Relaxed structures: Fm-3m MgO(100) on Fm-3m KF(100)

8 cells of MgO(100) on 5 of KF(100), with [010] along [01-3]; the film is strained by −0.3% and −0.3% in the plane and +0.4% along its normal. The learned potential PET-MAD placed the film on the substrate, for up to three pairs of terminations. DFT then relaxed up to 6 Å on each side of the interface, with the rest of the substrate held and the rest of the film rigid, and the same atoms of each slab alone.

The interface (35 F, 35 K, 72 Mg and 72 O atoms), relaxed in r2SCAN+rVV10:
214
Lattice="3.7311 7.4622 0 -7.4622 3.7311 0 0 0 50.4" pbc="T T F"
K 0 0 7.405
F -1.866 1.864 7.428
K -3.731 3.731 7.405
K 0 3.731 7.405
F -5.597 5.595 7.428
F -1.866 5.595 7.428
F 1.865 5.595 7.428
K -3.731 7.462 7.405
K 0 7.462 7.405
F -1.866 9.326 7.428
F 0.004 0.005 10.039
F -3.728 3.736 10.039
F 0.004 3.737 10.039
F -3.728 7.468 10.039
F 0.004 7.468 10.039
K -1.857 1.873 10.051
K -5.588 5.604 10.051
K -1.857 5.604 10.051
K 1.875 5.604 10.051
K -1.857 9.335 10.051
K 0 0 12.695
F -1.866 1.866 12.695
K -3.731 3.731 12.695
K 0 3.731 12.695
F -5.597 5.597 12.695
F -1.866 5.597 12.695
F 1.866 5.597 12.695
K -3.731 7.462 12.695
K 0 7.462 12.695
F -1.866 9.328 12.695
F 0 0 15.333
K -1.866 1.866 15.333
F -3.731 3.731 15.333
F 0 3.731 15.333
K -5.597 5.597 15.333
K -1.866 5.597 15.333
K 1.866 5.597 15.333
F -3.731 7.462 15.333
F 0 7.462 15.333
K -1.866 9.328 15.333
K 0 0 17.972
F -1.866 1.866 17.972
K -3.731 3.731 17.972
K 0 3.731 17.972
F -5.597 5.597 17.972
F -1.866 5.597 17.972
F 1.866 5.597 17.972
K -3.731 7.462 17.972
K 0 7.462 17.972
F -1.866 9.328 17.972
K -1.864 1.867 20.584
F -3.707 3.744 20.612
F 0.012 3.785 20.626
K -5.603 5.586 20.578
F -0.012 7.415 20.625
F 3.704 7.451 20.611
K -1.864 9.34 20.578
K -1.879 5.591 20.66
K 1.88 5.605 20.659
F -3.731 7.462 20.666
F -1.867 1.875 23.112
F -5.492 5.623 23.092
F -1.983 9.304 23.094
K -0.015 0.084 23.293
K -3.731 3.648 23.293
K 0.094 3.681 23.288
K -0.099 7.533 23.283
K -3.721 7.446 23.381
F -1.717 5.428 23.779
F 1.698 5.791 23.784
Mg -1.461 5.19 25.899
Mg 1.438 6.045 25.901
O -2.375 3.296 26.134
O 0.443 4.177 26.07
O -0.469 7.06 26.068
O 2.349 7.94 26.136
Mg -0.503 2.338 26.238
O -6.094 5.13 26.21
O -3.32 6.11 26.153
O -4.166 8.86 26.158
Mg 0.477 8.899 26.238
O -1.393 9.841 26.208
Mg -4.231 4.24 26.302
Mg -5.165 6.993 26.256
Mg -2.321 7.978 26.254
Mg -3.257 10.731 26.305
Mg 0.432 4.253 28.238
Mg -0.457 6.984 28.237
O -0.489 2.357 28.291
Mg -2.329 3.315 28.281
O -4.209 4.228 28.325
Mg -6.089 5.16 28.326
O -1.413 5.162 28.266
Mg -3.254 6.089 28.288
O 1.387 6.076 28.267
O -5.155 7.019 28.299
O -2.332 7.95 28.298
Mg 2.304 7.923 28.282
Mg -4.233 8.88 28.289
O 0.464 8.882 28.29
Mg -1.398 9.81 28.326
O -3.278 10.742 28.326
Mg -0.484 2.361 30.395
O -2.344 3.29 30.394
Mg -4.204 4.224 30.407
O 0.45 4.221 30.389
O -6.079 5.154 30.402
Mg -1.406 5.157 30.39
O -3.276 6.089 30.395
Mg 1.381 6.081 30.39
Mg -5.149 7.024 30.396
O -0.475 7.017 30.389
Mg -2.339 7.946 30.396
O 2.319 7.949 30.394
O -4.211 8.881 30.396
Mg 0.459 8.878 30.395
O -1.408 9.816 30.402
Mg -3.283 10.745 30.408
O -0.479 2.355 32.501
Mg -2.344 3.287 32.501
O -4.21 4.22 32.501
Mg 0.454 4.22 32.501
Mg -6.076 5.153 32.501
O -1.412 5.153 32.501
Mg -3.277 6.086 32.501
O 1.387 6.086 32.501
O -5.143 7.019 32.501
Mg -0.479 7.019 32.501
O -2.344 7.951 32.501
Mg 2.319 7.951 32.501
Mg -4.21 8.884 32.501
O 0.454 8.884 32.501
Mg -1.412 9.817 32.501
O -3.277 10.75 32.501
Mg -0.479 2.355 34.602
O -2.344 3.287 34.602
Mg -4.21 4.22 34.602
O 0.454 4.22 34.602
O -6.076 5.153 34.602
Mg -1.412 5.153 34.602
O -3.277 6.086 34.602
Mg 1.387 6.086 34.602
Mg -5.143 7.019 34.602
O -0.479 7.019 34.602
Mg -2.344 7.951 34.602
O 2.319 7.951 34.602
O -4.21 8.884 34.602
Mg 0.454 8.884 34.602
O -1.412 9.817 34.602
Mg -3.277 10.75 34.602
O -0.479 2.355 36.702
Mg -2.344 3.287 36.702
O -4.21 4.22 36.702
Mg 0.454 4.22 36.702
Mg -6.076 5.153 36.702
O -1.412 5.153 36.702
Mg -3.277 6.086 36.702
O 1.387 6.086 36.702
O -5.143 7.019 36.702
Mg -0.479 7.019 36.702
O -2.344 7.951 36.702
Mg 2.319 7.951 36.702
Mg -4.21 8.884 36.702
O 0.454 8.884 36.702
Mg -1.412 9.817 36.702
O -3.277 10.75 36.702
Mg -0.481 2.354 38.806
O -2.346 3.287 38.788
Mg -4.212 4.22 38.806
O 0.452 4.22 38.788
O -6.077 5.153 38.788
Mg -1.414 5.152 38.806
O -3.279 6.086 38.788
Mg 1.384 6.085 38.806
Mg -5.145 7.018 38.806
O -0.481 7.018 38.788
Mg -2.347 7.951 38.806
O 2.317 7.951 38.788
O -4.212 8.884 38.788
Mg 0.451 8.883 38.806
O -1.414 9.817 38.788
Mg -3.28 10.749 38.806
O -0.482 2.354 40.885
Mg -2.348 3.287 40.903
O -4.213 4.22 40.885
Mg 0.451 4.22 40.903
Mg -6.079 5.152 40.903
O -1.415 5.153 40.885
Mg -3.28 6.085 40.903
O 1.383 6.085 40.885
O -5.146 7.018 40.885
Mg -0.482 7.018 40.903
O -2.348 7.951 40.885
Mg 2.316 7.951 40.903
Mg -4.213 8.884 40.903
O 0.451 8.884 40.885
Mg -1.415 9.816 40.903
O -3.28 10.749 40.885
Mg -0.482 2.354 42.995
O -2.347 3.287 43.01
Mg -4.213 4.22 42.995
O 0.451 4.22 43.01
O -6.079 5.153 43.01
Mg -1.415 5.152 42.995
O -3.28 6.085 43.01
Mg 1.383 6.085 42.995
Mg -5.146 7.018 42.995
O -0.482 7.018 43.01
Mg -2.348 7.951 42.995
O 2.316 7.951 43.01
O -4.213 8.884 43.01
Mg 0.451 8.883 42.995
O -1.415 9.817 43.01
Mg -3.281 10.749 42.995

The strained slab of Fm-3m MgO(100) alone (72 Mg and 72 O atoms), relaxed in r2SCAN+rVV10:
144
Lattice="3.7311 7.4622 0 -7.4622 3.7311 0 0 0 30.24" pbc="T T F"
Mg -0.478 2.356 6.721
O -2.344 3.289 6.681
Mg -4.21 4.222 6.721
O 0.454 4.222 6.681
O -6.075 5.154 6.681
Mg -1.411 5.154 6.721
O -3.277 6.087 6.681
Mg 1.387 6.087 6.721
Mg -5.142 7.02 6.721
O -0.478 7.02 6.681
Mg -2.344 7.953 6.721
O 2.32 7.953 6.681
O -4.21 8.886 6.681
Mg 0.454 8.886 6.721
O -1.411 9.818 6.681
Mg -3.277 10.751 6.721
O -0.478 2.356 8.812
Mg -2.344 3.289 8.805
O -4.209 4.222 8.812
Mg 0.454 4.222 8.805
Mg -6.075 5.154 8.805
O -1.411 5.154 8.812
Mg -3.277 6.087 8.805
O 1.387 6.087 8.812
O -5.142 7.02 8.812
Mg -0.478 7.02 8.805
O -2.344 7.953 8.812
Mg 2.32 7.953 8.805
Mg -4.209 8.886 8.805
O 0.454 8.886 8.812
Mg -1.411 9.818 8.805
O -3.277 10.751 8.812
Mg -0.478 2.356 10.915
O -2.344 3.289 10.914
Mg -4.209 4.222 10.915
O 0.455 4.222 10.914
O -6.075 5.154 10.914
Mg -1.411 5.154 10.915
O -3.276 6.087 10.914
Mg 1.387 6.087 10.915
Mg -5.142 7.02 10.915
O -0.478 7.02 10.914
Mg -2.344 7.953 10.915
O 2.32 7.953 10.914
O -4.209 8.886 10.914
Mg 0.455 8.886 10.915
O -1.411 9.818 10.914
Mg -3.276 10.751 10.915
O -0.478 2.356 13.019
Mg -2.343 3.289 13.019
O -4.209 4.222 13.019
Mg 0.455 4.222 13.019
Mg -6.074 5.154 13.019
O -1.411 5.154 13.019
Mg -3.276 6.087 13.019
O 1.388 6.087 13.019
O -5.142 7.02 13.019
Mg -0.478 7.02 13.019
O -2.343 7.953 13.019
Mg 2.321 7.953 13.019
Mg -4.209 8.886 13.019
O 0.455 8.886 13.019
Mg -1.411 9.818 13.019
O -3.276 10.751 13.019
Mg -0.478 2.356 15.12
O -2.343 3.289 15.12
Mg -4.209 4.222 15.12
O 0.455 4.222 15.12
O -6.074 5.154 15.12
Mg -1.411 5.154 15.12
O -3.276 6.087 15.12
Mg 1.388 6.087 15.12
Mg -5.142 7.02 15.12
O -0.478 7.02 15.12
Mg -2.343 7.953 15.12
O 2.321 7.953 15.12
O -4.209 8.886 15.12
Mg 0.455 8.886 15.12
O -1.411 9.818 15.12
Mg -3.276 10.751 15.12
O -0.478 2.356 17.221
Mg -2.343 3.289 17.221
O -4.209 4.222 17.221
Mg 0.455 4.222 17.221
Mg -6.074 5.154 17.221
O -1.411 5.154 17.221
Mg -3.276 6.087 17.221
O 1.388 6.087 17.221
O -5.142 7.02 17.221
Mg -0.478 7.02 17.221
O -2.343 7.953 17.221
Mg 2.321 7.953 17.221
Mg -4.209 8.886 17.221
O 0.455 8.886 17.221
Mg -1.411 9.818 17.221
O -3.276 10.751 17.221
Mg -0.48 2.356 19.324
O -2.345 3.289 19.307
Mg -4.211 4.221 19.324
O 0.453 4.221 19.307
O -6.077 5.154 19.307
Mg -1.413 5.154 19.324
O -3.278 6.087 19.307
Mg 1.385 6.087 19.324
Mg -5.144 7.019 19.324
O -0.48 7.02 19.307
Mg -2.346 7.952 19.324
O 2.318 7.953 19.307
O -4.211 8.885 19.307
Mg 0.452 8.885 19.324
O -1.413 9.818 19.307
Mg -3.279 10.751 19.324
O -0.481 2.356 21.403
Mg -2.346 3.288 21.422
O -4.212 4.221 21.403
Mg 0.452 4.221 21.422
Mg -6.078 5.154 21.422
O -1.414 5.154 21.403
Mg -3.279 6.087 21.422
O 1.384 6.087 21.403
O -5.145 7.02 21.403
Mg -0.481 7.019 21.422
O -2.347 7.953 21.403
Mg 2.317 7.952 21.422
Mg -4.212 8.885 21.422
O 0.452 8.885 21.403
Mg -1.414 9.818 21.422
O -3.279 10.751 21.403
Mg -0.481 2.356 23.513
O -2.346 3.289 23.529
Mg -4.212 4.221 23.513
O 0.452 4.221 23.529
O -6.077 5.154 23.529
Mg -1.414 5.154 23.513
O -3.279 6.087 23.529
Mg 1.384 6.087 23.513
Mg -5.145 7.019 23.513
O -0.481 7.02 23.529
Mg -2.347 7.952 23.513
O 2.317 7.953 23.529
O -4.212 8.885 23.529
Mg 0.452 8.885 23.513
O -1.414 9.818 23.529
Mg -3.28 10.751 23.513
